Relaxed structures from a DFT study of an N vacancy near the interface of SiO2 on Si3N4

They can include metastable forms and reference structures, such as a clean host or a free molecule. Learned potentials proposed many of the starting structures, and made any amorphous part.

A periodic cell (H22N161O150Si194, charge -1), relaxed in HSE06:
527
Lattice="11.3 11.3 0 -11.3 11.3 0 0.0291 0.0511 25.4063" pbc="T T T"
O -4.997 10.147 0.137
O 6.305 10.148 0.148
Si -4.434 8.626 0.241
Si 6.867 8.628 0.25
Si -8.083 9.73 0.305
Si 3.217 9.731 0.317
O -0.803 10.589 0.33
O 10.496 10.59 0.326
O -2.283 5.899 0.364
N 1.794 6.479 0.361
N -0.583 7.874 0.442
O -2.273 17.188 0.355
N 1.792 17.773 0.352
N -0.581 19.172 0.438
Si -1.663 2.261 0.7
Si -1.665 13.56 0.7
O 5.006 5.922 0.79
N -7.105 8.371 0.811
N 4.195 8.37 0.822
O 4.999 17.224 0.793
N 1.679 9.272 0.89
N 1.679 20.569 0.877
O -0.214 2.958 0.951
O -0.217 14.257 0.953
Si 1.157 2.036 1.069
N -7.52 11.147 1.085
N 3.78 11.147 1.096
Si 1.153 13.334 1.062
Si -5.16 16.101 1.08
Si 6.132 16.102 1.086
N -2.996 3.104 1.299
Si 3.485 3.844 1.336
Si -5.789 10.914 1.282
Si 5.511 10.915 1.292
N -2.998 14.402 1.299
Si 3.483 15.138 1.33
Si -1.288 6.62 1.416
Si -1.289 17.917 1.413
N -5.028 12.34 1.621
N 6.272 12.343 1.626
O 2.558 13.848 1.676
O -8.74 13.855 1.687
N -6.203 14.819 1.723
N 5.093 14.818 1.727
N -4.672 7.967 1.827
N 6.628 7.967 1.836
N -2.033 12.179 1.829
N 9.267 12.179 1.829
Si -0.675 11.134 1.887
Si 10.624 11.136 1.884
N -0.091 5.519 2.016
Si 1.53 6.144 1.984
N -0.094 16.815 2.014
Si 1.526 17.438 1.974
Si -3.522 12.903 2.08
Si 7.779 12.906 2.081
N 0.681 0.891 2.216
N 0.681 12.189 2.215
N 2.722 4.974 2.347
N 2.716 16.267 2.339
N -4.185 5.289 2.431
Si -6.266 8.421 2.374
Si 5.036 8.422 2.387
N -4.183 16.589 2.431
Si 1.309 9.202 2.588
Si 1.307 20.499 2.574
Si -5.778 13.461 2.723
Si 5.522 13.462 2.728
Si -3.26 3.902 2.809
N -6.093 10.061 2.797
N 5.209 10.063 2.807
Si -3.263 15.199 2.809
N -2.149 7.114 2.9
N -0.314 9.781 2.86
Si -7.542 11.027 2.882
Si 3.759 11.027 2.893
N -2.15 18.412 2.9
H -1.025 20.362 2.942
N -0.313 21.078 2.851
Si -3.904 6.929 2.955
H -1.024 9.063 2.951
Si -3.905 18.229 2.964
N 1.48 7.553 3.091
N 1.477 18.85 3.079
N -4.223 13.85 3.414
N 7.078 13.855 3.414
Si -0.316 4.628 3.469
H 3.62 6.909 3.496
N -8.914 10.191 3.507
N 2.388 10.191 3.523
Si -0.321 15.926 3.468
H 3.618 18.2 3.471
N -6.989 12.572 3.63
N 4.31 12.573 3.635
N 0.879 3.432 3.746
N -1.807 3.856 3.745
N -6.896 7.491 3.686
N 4.409 7.5 3.706
N 0.873 14.727 3.742
N -1.813 15.158 3.749
Si 0.712 1.7 3.831
Si 0.71 12.995 3.832
Si 2.379 15.539 3.849
Si 2.384 4.246 3.856
H -1.563 1.895 4.108
H -1.566 13.184 4.121
N -0.833 1.286 4.442
Si -1.646 6.724 4.538
N -0.832 12.578 4.451
Si -1.649 18.026 4.541
N -4.479 7.385 4.576
N 6.825 7.392 4.588
N -0.142 17.305 4.648
N 2.417 5.671 4.739
N -0.137 6.008 4.65
Si 1.35 6.926 4.74
N 2.411 16.967 4.728
Si 1.344 18.222 4.726
N -9.333 12.447 4.897
N 1.963 12.444 4.904
N 3.44 3.531 4.995
N 3.43 14.826 4.992
N -2.867 5.562 5.109
Si -9.404 10.721 5.096
Si 1.9 10.721 5.114
Si -7.77 13.167 5.106
Si 3.527 13.162 5.111
N -2.87 16.87 5.12
Si -6.06 7.208 5.158
Si 5.247 7.222 5.181
H -3.895 13.771 5.207
H 7.41 13.772 5.207
Si -2.274 4.029 5.463
Si -2.282 15.334 5.464
N 0.333 10.411 5.684
N 0.328 21.718 5.663
N -2.042 7.785 5.845
Si -1.01 11.605 5.787
Si 10.284 11.612 5.775
N -2.036 19.09 5.849
Si -3.52 6.855 5.919
Si -3.517 18.166 5.937
Si 3.319 4.996 5.966
N 4.875 5.676 6.034
N -3.251 14.025 5.963
N 8.059 14.019 5.962
Si 3.307 16.289 5.958
N 4.866 16.967 6.015
N 1.873 7.702 6.222
N -8.226 10.143 6.232
N 1.862 18.998 6.207
N 3.078 10.153 6.254
N -2.378 10.683 6.273
N 8.918 10.69 6.266
H -0.461 5.024 6.367
H -5.748 10.672 6.416
H -0.464 16.311 6.374
N -6.237 8.278 6.548
H 5.553 10.668 6.457
N 5.072 8.284 6.577
N -1.129 4.319 6.654
N -7.117 12.837 6.68
N 4.182 12.834 6.682
N -1.136 15.609 6.655
Si -7.944 8.525 6.795
Si 3.364 8.534 6.814
Si -2.009 9.086 6.898
Si -2.005 20.397 6.896
Si -7.019 11.134 6.967
Si 4.283 11.138 7
N -0.56 0.856 7.306
N -0.566 12.147 7.322
N 2.303 5.177 7.377
N -4.304 6.557 7.391
Si 0.353 10.634 7.395
N 2.28 16.466 7.364
Si 5.79 16.572 7.429
N -4.295 17.872 7.416
Si 0.361 21.945 7.372
Si -5.51 16.595 7.46
Si -3.84 13.799 7.556
Si 7.469 13.793 7.558
N 6.061 14.846 7.644
N -3.613 9.166 7.732
N 7.694 9.173 7.735
Si -3.323 10.901 7.744
Si 7.975 10.906 7.74
N -5.241 14.861 7.665
Si 1.835 18.09 7.736
Si 1.853 6.799 7.756
Si -4.978 8.137 7.849
Si 6.331 8.153 7.897
N -4.509 12.176 7.911
N 6.79 12.176 7.93
N -0.533 20.589 7.936
N -0.548 9.277 7.953
N -9.658 11.514 8.125
Si -6.619 13.851 8.089
Si 4.671 13.851 8.087
Si -1.038 3.798 8.24
N 1.624 11.499 8.168
Si -1.051 15.094 8.245
N 0.599 3.164 8.254
N 3.176 7.714 8.341
N 0.578 14.456 8.264
N 3.171 18.987 8.318
Si 0.544 1.501 8.4
Si 0.527 12.793 8.425
N -2.359 2.713 8.488
N -2.38 14.019 8.504
Si 1.968 4.071 8.631
Si 1.949 15.362 8.624
N -7.085 10.845 8.69
N 4.214 10.86 8.728
N 4.9 16.837 8.845
N 4.919 5.59 8.883
N 0.591 6.942 8.932
N -8.024 14.394 8.878
N 3.242 14.367 8.861
N 0.586 18.252 8.923
N -2.429 11.166 9.183
N 8.883 11.15 9.164
Si -5.64 11.67 9.231
Si 0.229 8.589 9.306
Si 5.666 11.696 9.275
Si 0.251 19.908 9.284
Si -8.706 10.979 9.426
Si 4.296 18.31 9.44
Si 4.314 7.072 9.48
N -5.683 8.14 9.459
N 5.637 8.206 9.521
Si 2.584 10.959 9.467
N -1.077 4.866 9.58
Si 9.421 12.747 9.558
Si -1.909 12.766 9.585
N -1.082 16.166 9.578
H -6.004 16.335 9.643
H 5.262 16.271 9.602
N -6.204 13.157 9.704
N 5.084 13.187 9.703
N -0.199 1.26 9.947
N 1.667 9.541 9.888
N 1.7 20.852 9.85
N -0.231 12.587 9.975
H -1.93 16.155 10.122
H -1.867 4.73 10.192
N 1.725 4.837 10.158
Si 0.256 5.735 10.199
N 1.706 16.135 10.151
Si 0.247 17.044 10.189
N -4.839 10.641 10.287
N 6.458 10.736 10.405
Si -7.729 13.609 10.416
Si 3.543 13.592 10.408
Si -3.258 11.174 10.671
Si 8.1 11.172 10.682
N -8.885 12.304 10.657
N 2.387 12.287 10.691
Si -5.43 9.131 10.84
N -0.425 8.642 10.883
Si 5.833 9.223 10.948
N 8.464 12.88 10.943
N -0.383 19.98 10.867
N -2.894 12.875 10.97
N 3.856 17.788 11.027
H -2.506 18.369 11.009
N 3.837 6.553 11.053
H -2.524 6.994 11.062
Si 2.947 5.052 11.344
Si 0.653 0.872 11.363
Si 0.612 12.171 11.388
Si 2.919 16.315 11.351
Si 1.174 20.516 11.449
Si 1.127 9.207 11.48
N -7.612 14.796 11.7
N 3.657 14.777 11.677
Si -1.325 18.848 11.745
N -0.129 6.225 11.833
Si -1.343 7.496 11.774
N -0.136 17.554 11.817
O -4.243 8.742 11.914
N -6.824 9.159 11.906
N 4.402 9.274 11.926
O 7.014 8.897 12.042
N 8.865 10.744 12.174
N -2.6 10.761 12.224
Si -7.545 7.628 12.31
Si 3.742 7.731 12.335
N -10.343 10.682 12.255
N 0.812 10.679 12.261
N 2.032 19.317 12.388
N 1.986 8.032 12.456
Si -2.244 12.477 12.481
Si 9.102 12.494 12.467
N -0.478 1.634 12.566
N -0.564 12.944 12.588
O 2.239 5.402 12.769
O 2.218 16.715 12.774
Si 1.147 6.581 12.94
O 5.601 16.01 12.921
O -5.707 16.068 12.95
Si 1.141 17.919 12.921
Si -3.853 9.932 12.998
N -5.209 11.055 13.027
Si 7.534 10.126 13.073
O 5.529 13.436 13.235
Si 4.6 14.722 13.172
N -1.707 8.099 13.331
Si -6.684 10.23 13.303
Si -6.77 14.854 13.257
N -1.642 19.451 13.3
Si 4.454 10.517 13.396
H -1.149 20.326 13.442
O -8.028 11.113 13.503
O 8.019 12.913 13.586
O -5.887 13.552 13.584
N -6.667 7.035 13.745
N 4.629 7.091 13.746
H -1.009 8.758 13.664
Si 6.447 12.134 13.667
O -3.266 12.933 13.68
Si -9.594 10.749 13.777
Si -5.325 5.927 13.907
Si 5.985 6.021 13.906
O -3.889 6.734 13.898
Si 1.315 10.605 13.888
O 2.888 10.701 13.886
O -3.86 18.092 13.869
Si -4.802 12.441 13.951
Si 0.121 1.897 14.118
Si 0.049 13.211 14.137
O 1.263 14.264 14.111
O 1.171 3.11 14.223
O 0.816 6.735 14.531
Si -2.916 7.908 14.516
O 0.838 18.182 14.504
Si -2.859 19.255 14.485
O 3.596 3.729 14.62
N -3.736 9.426 14.643
O -10.35 11.887 14.596
O 3.679 14.854 14.566
O 0.773 9.299 14.67
N 7.7 9.479 14.688
O 0.624 11.805 14.682
O 1.51 20.736 14.668
N 4.976 9.593 14.849
N -6.454 9.533 14.883
O -1.051 2.133 15.184
Si -6.793 7.907 15.23
Si 4.492 8.03 15.191
O -1.024 13.672 15.239
O 6.376 11.813 15.302
O 6.149 16.445 15.324
O -5.128 16.534 15.323
Si 2.242 3.297 15.432
Si 1.352 7.992 15.426
Si 2.289 14.477 15.357
Si 1.522 19.328 15.441
O -4.919 11.819 15.461
O 2.943 7.947 15.62
Si -5.02 10.178 15.615
Si 6.369 10.213 15.599
O 3.039 18.935 15.821
O -2.132 18.989 15.908
O -2.212 7.73 15.961
O 2.414 13.061 16.187
O -5.688 7.391 16.326
O -8.879 13.178 16.255
O 5.477 7.42 16.37
O 1.522 15.555 16.387
O 1.537 4.368 16.482
Si -5.003 5.956 16.705
Si -5.032 17.333 16.716
Si -1.061 1.957 16.779
O -0.837 5.755 16.845
Si -1.041 13.322 16.815
O -0.821 17.019 16.846
O 0.822 19.538 16.873
O 0.827 8.085 16.95
O -2.54 12.875 17.143
Si -2.034 6.76 17.238
O -5.153 9.953 17.228
O 6.255 10.01 17.224
O 8.756 12.819 17.172
Si -2.007 18.062 17.212
O 0.088 0.935 17.255
O -3.513 6.08 17.333
Si 1.674 12.129 17.334
O 0.068 12.244 17.254
O -3.531 17.473 17.334
Si 0.199 4.646 17.402
O 1.922 10.502 17.441
Si -9.608 12.187 17.369
Si 0.245 15.922 17.382
O -0.706 3.329 17.52
O -9.323 10.566 17.488
O -0.671 14.631 17.655
O -5.842 16.431 17.747
O 5.438 16.422 17.75
Si 1.21 9.179 18.095
Si 1.226 20.541 18.093
O -6.616 14.097 18.389
O 4.679 14.078 18.379
Si -3.323 13.087 18.527
Si 7.979 13.094 18.547
Si -5.462 10.768 18.599
Si 5.866 10.774 18.593
O -4.024 14.547 18.585
O 7.28 14.557 18.565
O -1.625 18.794 18.631
O -1.68 7.478 18.664
O -0.213 9.641 18.727
O 4.394 11.436 18.719
O -4.453 11.992 18.676
O 2.266 12.813 18.684
O -9.036 12.86 18.733
Si -5.494 15.216 18.729
Si 5.799 15.198 18.723
O -0.194 20.981 18.742
O -6.911 11.465 18.752
O 6.831 12.029 18.758
O 0.692 16.409 18.849
O 0.569 5.074 18.903
Si -7.472 12.939 19.13
Si 3.825 12.905 19.101
O 2.107 8.391 19.218
O 2.108 19.688 19.185
Si -1.338 8.811 19.541
Si -1.317 20.119 19.53
O -2.255 12.78 19.692
O 9.054 12.818 19.717
O -2.745 9.562 19.772
O 8.568 9.553 19.768
O -5.266 9.842 19.921
O 6.046 9.833 19.911
O 3.843 6.554 20.226
O -5.544 15.922 20.177
O 5.754 15.908 20.169
O 3.85 17.856 20.215
Si 0.734 4.955 20.498
Si 2.51 7.455 20.492
Si 0.762 16.259 20.455
Si 2.514 18.759 20.469
O 1.841 3.8 20.728
O -7.384 13.392 20.677
O 3.895 13.36 20.652
O 1.844 15.086 20.707
Si -3.936 9.835 20.848
Si 7.373 9.831 20.84
O 1.316 6.422 20.925
O 1.327 17.723 20.912
O -0.703 20.024 21.047
Si 4.85 5.6 21.086
O -0.716 8.724 21.054
Si 4.848 16.89 21.075
Si -2.329 12.278 21.225
Si 8.973 12.279 21.237
O -0.633 15.832 21.234
O -0.647 4.531 21.293
Si 3.135 3.232 21.51
O -3.632 11.315 21.488
O 7.676 11.308 21.487
Si 3.134 14.51 21.488
O -1.063 11.346 21.598
O 10.241 11.346 21.597
O 2.877 8.432 21.742
O 2.874 19.742 21.719
O 4 15.807 21.939
O 4.003 4.525 21.959
O -5.503 6.503 21.988
O 5.797 6.517 21.995
O -4.05 8.699 22
O 7.256 8.705 22.002
O -2.324 13.699 22.009
Si -0.47 9.94 22.128
O 8.97 13.685 22.05
Si -0.468 21.239 22.126
O 1.109 10.241 22.358
Si -1.251 14.855 22.419
O 1.11 21.543 22.359
Si -1.26 3.54 22.462
O -8.639 13.761 22.823
O 2.659 13.752 22.81
Si -4.495 7.392 22.873
Si 6.808 7.404 22.878
O -0.013 2.685 23.01
Si -9.118 9.194 22.96
Si 2.18 9.197 22.972
O -0.012 13.997 22.98
O -3.209 6.488 23.284
O -3.206 17.801 23.286
O -1.172 9.461 23.5
O -1.171 20.757 23.498
O -1.974 15.639 23.645
Si 1.409 2.946 23.688
O -1.979 4.325 23.687
Si 1.406 14.245 23.671
O 1.456 15.921 23.747
O 1.453 4.624 23.758
O 1.266 8.147 23.809
O 1.272 19.439 23.797
O 3.671 6.55 24.021
O 3.674 17.844 24.013
O -8.089 9.822 24.059
O 3.207 9.827 24.071
Si -2.966 5.363 24.439
N -5.191 7.785 24.391
N 6.109 7.791 24.397
Si -2.957 16.664 24.425
Si 2.536 5.511 24.595
Si 2.538 16.805 24.587
H -1.754 1.832 24.734
H -1.755 13.139 24.73
O 1.505 1.896 24.918
O 1.49 13.199 24.907
O -4.375 4.768 25.024
O -4.365 16.067 25.018
Si -6.595 7.165 25.137
Si 4.706 7.169 25.143
Si -1.343 9.27 25.09
Si -1.342 20.57 25.088
O 3.35 4.244 25.196
O 3.353 15.54 25.189
Si 1.073 7.997 25.4
O -2.861 8.886 25.353
O 8.44 8.886 25.36
Si 1.073 19.291 25.388
